Relaxed structures from a DFT study of the Ga vacancy at the As core of the 90° Shockley partial in GaAs (F-43m)

They can include metastable forms and reference structures, such as a clean host or a free molecule. Learned potentials proposed many of the starting structures, and made any amorphous part.

The defect in the dipole's cell (As288Ga287, net moment 1 μB), relaxed in r2SCAN:
575
Lattice="19.6274 -19.6999 0.0151 21.968 19.6999 -0.0305 0 0 16.0337" pbc="T T T"
As 17.96 -10.266 0.004
As 24.886 -10.219 0.003
Ga 20.282 -9.44 0.004
As 20.329 -6.98 0.007
As 27.227 -6.956 0.009
Ga 8.604 -6.128 0.011
Ga 22.649 -6.148 0.006
Ga 29.529 -6.143 0.028
As 36.243 -3.799 -0.009
As 8.513 -3.665 0.013
As 15.831 -3.696 -0.001
As 22.78 -3.69 0.006
As 29.635 -3.683 0.044
Ga 3.818 -2.867 0.009
Ga 18.193 -2.878 0.006
Ga 25.102 -2.852 0.002
As 18.525 -0.432 0.007
Ga 1.108 0.417 0.014
Ga 20.848 0.42 -0.004
As 21.132 2.868 0.002
As 28.093 2.865 -0.004
As 14.349 3.002 -0.004
Ga 30.508 3.489 0.041
Ga 16.637 3.749 0.003
Ga 23.462 3.709 0.003
As 30.593 6.016 -0.014
As 16.708 6.184 0.01
As 23.576 6.164 0
Ga 19.004 6.988 0.001
Ga 25.905 6.981 0.002
As 12.132 9.427 -0.009
As 19.028 9.432 0.005
As 25.947 9.441 -0.005
Ga 14.431 10.217 0.024
Ga 21.324 10.264 -0.006
Ga 28.276 10.255 0.003
As 21.288 12.717 -0.01
As 28.253 12.722 -0.012
Ga 16.703 13.473 -0.01
Ga 23.589 13.544 -0.016
As 23.484 16 -0.024
Ga 18.858 16.799 -0.021
As 3.459 -0.414 0.068
Ga 7.903 0.416 0.061
As 14.415 12.656 0.071
Ga 31.917 -2.827 0.263
Ga 13.892 0.617 0.262
As 32.544 -0.461 0.651
Ga 11.632 0.616 1.318
As 34.753 -0.64 1.783
Ga 12.181 -6.07 1.94
As 12.243 -3.581 1.855
As 10.962 2.937 1.899
Ga 8.698 7.026 1.949
As 16.95 -16.832 1.988
Ga 19.256 -15.995 2.001
As 19.155 -13.541 2.003
As 26.041 -13.495 1.989
Ga 14.452 -12.769 2.004
Ga 21.461 -12.715 2.005
As 14.461 -10.281 2.001
As 21.437 -10.26 2.006
As 28.308 -10.242 1.993
Ga 30.615 -9.484 2.005
Ga 9.819 -9.419 2.013
Ga 16.795 -9.446 2.01
Ga 23.739 -9.426 2.009
As 30.615 -7.058 2.014
As 16.843 -6.975 2.017
As 23.777 -6.975 2.01
As 9.833 -6.919 2.006
Ga 19.181 -6.159 2.013
Ga 26.082 -6.158 2.01
As 5.034 -3.671 2.019
As 19.313 -3.698 2.021
As 26.181 -3.706 2.009
Ga 35.128 -3.041 2.025
Ga 21.653 -2.861 2.01
Ga 28.482 -2.897 2.026
Ga 14.684 -2.824 1.983
As 28.8 -0.453 1.985
As 21.951 -0.411 2.006
Ga 17.493 0.412 2.034
Ga 24.296 0.431 1.972
Ga 39.246 0.414 1.951
As 4.233 2.877 1.995
As 17.709 2.866 2.007
As 24.609 2.877 2.006
Ga 34.109 3.529 1.979
Ga 20.015 3.696 2.009
Ga 26.973 3.689 2.027
Ga 6.484 3.765 1.959
Ga 13.206 3.827 1.974
As 34.088 6.041 1.979
As 20.126 6.149 2.005
As 27.074 6.149 2.004
As 13.264 6.245 2.005
Ga 29.441 6.898 2.008
Ga 15.571 6.99 2.011
Ga 22.434 6.986 2.005
As 15.58 9.426 2.025
As 22.475 9.443 2
As 29.467 9.399 1.993
Ga 17.875 10.24 2.008
Ga 24.788 10.273 1.997
As 17.839 12.683 2.007
As 24.768 12.733 1.99
Ga 20.122 13.526 1.994
Ga 27.086 13.566 1.993
As 20.017 15.976 1.982
Ga 22.292 16.818 1.976
As 21.954 19.273 1.974
Ga 32.899 -6.27 2.114
Ga 7.353 -2.801 2.058
As 15.194 -0.406 2.066
Ga 4.644 0.431 2.057
As 31.677 2.719 2.104
As 32.868 -3.851 2.236
As 7.032 -0.344 2.198
Ga 31.118 0.28 2.451
As 11.754 -0.367 3.651
Ga 11.186 -2.765 3.913
As 38.084 -0.435 3.925
Ga 27.657 0.405 3.935
Ga 35.689 0.388 3.877
Ga 9.852 3.815 3.929
As 9.841 6.245 3.946
As 20.424 -16.824 4.005
Ga 22.715 -15.99 4.012
As 15.666 -13.556 4.004
As 22.61 -13.54 4.01
Ga 17.986 -12.727 4.008
Ga 24.9 -12.714 4.007
As 10.982 -10.278 4.016
As 17.969 -10.266 4.01
As 24.865 -10.268 4.01
Ga 27.16 -9.465 4.003
Ga 13.304 -9.403 3.998
Ga 20.287 -9.443 4.011
As 20.333 -6.985 4.013
As 27.165 -7.033 4.014
As 13.329 -6.91 3.98
Ga 29.473 -6.31 4.018
Ga 22.647 -6.151 4.013
Ga 15.685 -6.12 4.02
Ga 8.68 -6.021 4.017
As 29.47 -3.898 4.014
As 36.256 -3.783 4.041
As 15.784 -3.651 4.033
As 22.77 -3.696 4.014
As 8.704 -3.507 4.023
Ga 3.796 -2.876 4.01
Ga 18.168 -2.857 4.024
Ga 25.086 -2.868 4.011
As 3.449 -0.421 4.01
As 25.35 -0.416 3.998
Ga 1.121 0.422 3.985
Ga 20.862 0.419 4.042
As 28.135 2.833 4.032
As 35.396 2.837 3.974
As 14.279 2.877 3.962
As 21.141 2.869 4.013
As 7.569 3.001 3.987
Ga 16.577 3.684 4.003
Ga 23.471 3.706 4.01
Ga 37.731 3.682 3.963
As 16.679 6.136 4.009
As 23.59 6.167 4.005
Ga 32.938 6.924 3.99
Ga 12.133 7.03 4.006
Ga 18.98 6.958 4.006
Ga 25.921 6.996 4.004
As 19.016 9.408 4.004
As 12.127 9.456 4.012
As 25.969 9.463 3.997
Ga 14.439 10.205 4.038
Ga 21.312 10.251 4.001
Ga 28.307 10.285 3.99
As 21.282 12.705 3.993
As 28.314 12.774 3.985
Ga 16.7 13.475 4.023
Ga 23.58 13.536 3.989
As 23.47 15.99 3.978
Ga 18.863 16.817 3.981
As 18.511 -0.411 4.082
Ga 14.054 0.407 4.055
Ga 30.565 3.59 4.096
As 30.593 6.082 4.054
As 14.427 12.632 4.076
Ga 31.687 -3.027 4.248
Ga 8.061 0.615 4.271
As 31.15 -0.638 4.819
Ga 10.315 0.609 5.338
As 28.85 -0.607 5.816
Ga 39.258 0.414 5.923
As 10.935 2.933 5.91
As 16.95 -16.831 6.005
Ga 19.259 -15.999 6.012
As 19.154 -13.543 6.016
As 26.038 -13.496 6.025
Ga 14.501 -12.715 6.01
Ga 21.46 -12.722 6.018
As 21.431 -10.266 6.019
As 14.485 -10.244 6.001
As 28.309 -10.248 6.008
Ga 30.611 -9.47 6.035
Ga 9.821 -9.405 6.019
Ga 16.816 -9.43 6.013
Ga 23.732 -9.438 6.014
As 16.86 -6.969 6.011
As 23.762 -6.989 6.02
As 30.609 -7.04 6.045
As 9.834 -6.911 6.021
Ga 19.195 -6.154 6.017
Ga 26.066 -6.192 6.02
Ga 12.18 -6.064 6.004
As 5.012 -3.698 6.004
As 19.326 -3.698 6.017
As 26.136 -3.749 6.028
As 12.234 -3.572 6.003
Ga 28.434 -3.011 6.001
Ga 21.665 -2.862 6.023
Ga 35.094 -2.944 6.019
Ga 7.32 -2.823 6.008
As 34.778 -0.485 5.95
As 21.993 -0.416 6.034
Ga 4.479 0.428 6.04
Ga 24.321 0.439 6.027
As 4.225 2.885 6.005
As 17.684 2.863 6.015
As 24.612 2.886 6.017
Ga 13.226 3.726 5.974
Ga 20.002 3.687 6.01
Ga 26.97 3.7 6.006
Ga 34.231 3.668 6.021
Ga 6.489 3.766 6.016
As 20.118 6.144 6.01
As 34.149 6.137 5.998
As 13.251 6.173 5.996
As 27.071 6.163 6.011
Ga 8.702 7.014 5.968
Ga 15.556 6.952 6.014
Ga 22.428 6.98 6.004
Ga 29.418 6.971 6.025
As 15.584 9.387 6.026
As 22.471 9.437 6.002
As 29.457 9.449 6.007
Ga 17.878 10.211 6.01
Ga 24.784 10.265 5.997
As 17.859 12.653 6.005
As 24.759 12.723 5.991
Ga 20.132 13.525 5.997
Ga 27.076 13.545 5.982
As 20.031 15.981 5.98
Ga 22.306 16.826 5.983
As 21.988 19.284 5.962
Ga 32.906 -6.277 6.091
Ga 14.646 -2.792 6.059
As 6.769 -0.406 6.092
Ga 17.323 0.419 6.078
As 31.901 2.806 6.13
As 32.877 -3.845 6.184
As 14.927 -0.339 6.2
Ga 32.546 0.421 6.528
As 10.195 -0.392 7.655
Ga 10.829 -2.787 7.914
Ga 35.935 0.373 7.903
Ga 9.864 3.781 7.931
As 20.426 -16.825 8.02
Ga 22.715 -15.99 8.024
As 15.675 -13.541 8.019
As 22.618 -13.533 8.023
Ga 17.994 -12.715 8.024
Ga 24.899 -12.67 8.018
As 10.984 -10.26 8.029
As 17.971 -10.253 8.023
As 24.88 -10.227 8.02
Ga 13.317 -9.424 8.01
Ga 20.29 -9.433 8.024
Ga 27.184 -9.422 8.012
As 20.334 -6.973 8.028
As 27.212 -6.975 8.026
As 13.36 -6.948 7.989
Ga 29.517 -6.182 8.044
Ga 8.605 -6.123 8.026
Ga 15.71 -6.146 8.019
Ga 22.652 -6.145 8.028
As 36.268 -3.81 7.985
As 8.514 -3.661 8.03
As 15.837 -3.687 8.018
As 22.782 -3.685 8.033
As 29.579 -3.724 8.046
Ga 3.825 -2.868 8.023
Ga 18.199 -2.872 8.026
Ga 25.105 -2.849 8.033
As 18.529 -0.427 8.025
As 25.533 -0.41 7.975
As 38.241 -0.445 7.962
Ga 1.119 0.419 8.027
Ga 20.855 0.421 8.014
Ga 27.945 0.428 7.971
As 35.436 2.813 8.014
As 7.62 2.89 7.999
As 21.129 2.87 8.016
As 28.177 2.873 7.99
As 14.346 3.002 8.012
Ga 16.634 3.749 8.019
Ga 23.456 3.712 8.01
Ga 37.746 3.697 7.998
As 30.595 6.114 8.022
As 9.834 6.214 7.968
As 16.706 6.183 8.024
As 23.574 6.167 8.011
Ga 32.939 6.948 8.004
Ga 12.132 6.991 8
Ga 19.003 6.985 8.016
Ga 25.901 6.99 8.006
As 12.131 9.423 8.013
As 19.03 9.428 8.018
As 25.945 9.449 8.005
Ga 14.443 10.176 8.031
Ga 21.326 10.263 8.008
Ga 28.27 10.273 8.005
As 14.439 12.605 8.048
As 21.294 12.716 8.002
As 28.252 12.735 7.998
Ga 16.716 13.452 8.002
Ga 23.594 13.545 7.998
As 23.491 16 7.988
Ga 18.881 16.793 7.985
As 3.468 -0.415 8.082
Ga 7.901 0.416 8.078
Ga 30.583 3.628 8.065
Ga 31.88 -2.961 8.232
Ga 13.89 0.617 8.278
As 32.432 -0.591 8.872
Ga 11.629 0.615 9.338
As 34.758 -0.633 9.795
As 12.244 -3.575 9.874
As 10.96 2.936 9.917
As 16.975 -16.83 10.022
Ga 19.275 -15.989 10.028
As 19.163 -13.536 10.027
As 26.041 -13.494 10.008
Ga 14.466 -12.755 10.025
Ga 21.468 -12.71 10.026
As 14.469 -10.269 10.022
As 21.443 -10.254 10.027
As 28.306 -10.242 10.014
Ga 30.613 -9.487 10.031
Ga 9.82 -9.4 10.036
Ga 16.802 -9.439 10.03
Ga 23.746 -9.419 10.028
As 30.613 -7.053 10.042
As 16.848 -6.969 10.037
As 23.786 -6.966 10.032
As 9.835 -6.905 10.028
Ga 19.186 -6.153 10.034
Ga 12.183 -6.063 9.96
Ga 26.092 -6.145 10.026
As 5.034 -3.67 10.038
As 19.319 -3.692 10.043
As 26.201 -3.689 10.04
Ga 35.197 -3.038 10.015
Ga 21.661 -2.855 10.034
Ga 28.502 -2.863 10.03
Ga 14.684 -2.821 10.001
As 21.976 -0.407 10.014
Ga 17.491 0.416 10.05
Ga 24.334 0.433 9.971
Ga 39.285 0.419 9.984
As 4.233 2.878 10.014
As 17.707 2.87 10.024
As 24.613 2.883 10.001
Ga 34.14 3.561 10.02
Ga 20.013 3.698 10.024
Ga 26.973 3.697 9.997
Ga 6.484 3.766 9.979
Ga 13.205 3.825 9.993
As 34.102 6.065 10.001
As 13.265 6.243 10.023
As 20.125 6.151 10.022
As 27.071 6.163 10.001
Ga 8.698 7.025 9.969
Ga 15.574 6.982 10.031
Ga 22.433 6.988 10.018
Ga 29.416 6.977 10.012
As 15.585 9.415 10.045
As 22.475 9.445 10.015
As 29.456 9.454 10.007
Ga 17.88 10.229 10.022
Ga 24.788 10.275 10.011
As 17.851 12.671 10.018
As 24.768 12.735 10.007
Ga 20.133 13.519 10.007
Ga 27.086 13.567 10.01
As 20.031 15.969 9.992
Ga 22.304 16.815 9.99
As 21.98 19.271 9.992
Ga 32.936 -6.39 10.094
As 32.967 -3.961 10.14
Ga 7.353 -2.8 10.076
As 15.193 -0.404 10.083
As 28.872 -0.427 10.059
Ga 4.647 0.431 10.076
As 31.692 2.816 10.116
As 7.034 -0.343 10.217
Ga 31.112 0.462 10.743
As 11.755 -0.366 11.671
Ga 11.185 -2.763 11.932
As 38.108 -0.453 11.926
Ga 9.852 3.814 11.948
As 20.435 -16.822 12.031
Ga 22.723 -15.984 12.034
As 15.658 -13.573 12.024
As 22.619 -13.531 12.03
Ga 17.981 -12.732 12.03
Ga 24.909 -12.699 12.027
As 10.982 -10.276 12.036
As 17.968 -10.27 12.029
As 24.88 -10.248 12.03
Ga 13.302 -9.405 12.019
Ga 20.288 -9.442 12.031
Ga 27.178 -9.437 12.024
As 20.339 -6.983 12.033
As 27.189 -6.992 12.034
As 13.328 -6.911 11.999
Ga 15.684 -6.121 12.039
Ga 22.655 -6.143 12.035
Ga 8.678 -6.016 12.039
As 36.28 -3.8 12.045
As 22.788 -3.689 12.036
As 8.703 -3.504 12.044
Ga 3.795 -2.879 12.031
Ga 18.165 -2.856 12.04
Ga 25.107 -2.851 12.044
As 3.455 -0.422 12.031
As 25.362 -0.401 12.013
Ga 35.699 0.303 12.011
Ga 1.131 0.423 12.009
Ga 20.865 0.421 12.046
Ga 27.664 0.447 11.98
As 35.405 2.768 11.981
As 14.281 2.877 11.98
As 21.142 2.871 12.024
As 28.101 2.883 12.014
As 7.569 3.002 12.006
Ga 16.579 3.686 12.024
Ga 23.473 3.707 12.015
Ga 30.489 3.716 12.049
Ga 37.726 3.665 11.991
As 16.68 6.138 12.033
As 9.842 6.244 11.965
As 23.589 6.167 12.017
As 30.566 6.167 12.041
Ga 32.933 6.926 12.011
Ga 12.134 7.027 12.025
Ga 18.982 6.959 12.025
Ga 25.919 6.996 12.012
As 19.016 9.409 12.025
As 12.131 9.455 12.033
As 25.967 9.464 12.012
Ga 21.314 10.249 12.02
Ga 28.301 10.297 12.018
As 21.282 12.703 12.015
As 28.31 12.783 12.01
Ga 16.714 13.465 12.029
Ga 23.581 13.533 12.009
As 23.468 15.987 12
Ga 18.885 16.806 11.992
Ga 29.497 -6.25 12.05
As 29.515 -3.781 12.051
As 15.782 -3.651 12.05
As 18.513 -0.41 12.093
Ga 14.055 0.407 12.073
Ga 14.446 10.192 12.062
As 14.439 12.62 12.102
Ga 31.854 -3.453 12.185
Ga 8.061 0.615 12.291
As 31.375 0.165 13.375
Ga 10.315 0.609 13.357
As 34.555 -0.529 13.939
As 28.906 -0.375 13.907
Ga 39.252 0.396 13.946
As 10.937 2.932 13.928
As 16.946 -16.845 14.026
Ga 19.254 -16.002 14.032
As 19.155 -13.544 14.034
As 26.042 -13.491 14.043
Ga 14.444 -12.788 14.024
Ga 21.463 -12.714 14.035
As 14.457 -10.295 14.015
As 21.442 -10.255 14.036
As 28.314 -10.239 14.026
Ga 16.792 -9.459 14.029
Ga 30.614 -9.458 14.05
Ga 9.818 -9.412 14.04
Ga 23.747 -9.414 14.032
As 16.848 -6.99 14.027
As 23.794 -6.958 14.038
As 9.832 -6.916 14.04
Ga 19.184 -6.165 14.033
Ga 12.177 -6.068 14.022
Ga 26.104 -6.128 14.044
As 5.008 -3.7 14.028
As 19.319 -3.706 14.031
As 26.236 -3.669 14.044
As 12.232 -3.575 14.021
Ga 21.658 -2.867 14.036
Ga 35.178 -2.868 14.013
Ga 7.317 -2.823 14.028
As 21.976 -0.418 14.043
Ga 24.297 0.441 14.034
As 31.654 2.65 13.964
As 4.23 2.887 14.025
As 17.689 2.863 14.033
As 24.598 2.887 14.03
Ga 34.131 3.472 13.991
Ga 13.228 3.725 13.992
Ga 20.008 3.686 14.027
Ga 26.949 3.713 14.016
Ga 6.493 3.769 14.035
As 34.077 6.005 14.003
As 20.121 6.144 14.029
As 13.253 6.172 14.013
As 27.063 6.171 14.027
Ga 8.705 7.021 13.985
Ga 15.555 6.96 14.039
Ga 22.433 6.977 14.023
As 22.471 9.434 14.023
As 29.454 9.445 14.033
Ga 17.877 10.217 14.031
Ga 24.785 10.26 14.019
As 17.852 12.658 14.03
As 24.757 12.719 14.012
Ga 20.128 13.525 14.017
Ga 27.074 13.543 14.009
As 20.023 15.977 14.009
Ga 22.299 16.823 14.004
As 21.987 19.281 13.978
As 30.617 -7.022 14.065
Ga 32.914 -6.262 14.115
Ga 14.643 -2.793 14.076
Ga 28.554 -2.829 14.073
As 6.768 -0.406 14.112
Ga 4.478 0.428 14.062
Ga 17.326 0.419 14.093
Ga 29.412 6.966 14.056
As 15.58 9.399 14.061
As 32.949 -3.806 14.25
As 14.93 -0.34 14.217
As 10.195 -0.394 15.672
Ga 35.843 0.293 15.827
Ga 10.827 -2.789 15.931
Ga 9.867 3.784 15.947
As 20.425 -16.826 16.037
Ga 22.713 -15.989 16.04
As 15.65 -13.568 16.031
As 22.62 -13.531 16.038
Ga 17.974 -12.73 16.035
Ga 24.902 -12.664 16.034
As 10.974 -10.298 16.038
Ga 13.303 -9.448 16.021
Ga 27.189 -9.407 16.028
As 13.353 -6.966 16.003
Ga 15.701 -6.157 16.033
As 25.453 -0.408 16.006
As 38.195 -0.449 15.964
Ga 27.816 0.435 15.981
As 35.377 2.747 16.007
As 7.623 2.891 16.016
Ga 37.688 3.667 15.995
As 9.837 6.217 15.983
Ga 32.919 6.896 16.008
Ga 12.135 6.995 16.013
